Relaxed structures from a DFT study of a free-standing 0.47 nm diameter [10-10] nanowire of Ru (P63/mmc); 6 atoms per repeat

They can include metastable forms, forms that only their symmetry keeps from distorting, and reference structures, such as a clean host or a free molecule. Many lattices were held, and may come from another functional.

A wire (6 Ru atoms), relaxed in PBEsol:
6
Lattice="4.6915 0 0 0 14.4 0 0 -7.2 12.4708" pbc="T F F"
Ru 3.998 2.429 5.219
Ru 3.998 4.771 5.219
Ru 1.579 3.6 5.273
Ru 3.113 3.6 7.198
Ru 0.694 2.429 7.252
Ru 0.694 4.771 7.252

A wire (6 Ru atoms, spin-polarized), relaxed in r2SCAN:
6
Lattice="4.6915 0 0 0 14.4 0 0 -7.2 12.4708" pbc="T F F"
Ru 3.982 2.396 5.224
Ru 3.982 4.804 5.225
Ru 1.514 3.6 5.262
Ru 0.709 2.396 7.246
Ru 3.178 3.6 7.209
Ru 0.71 4.804 7.246
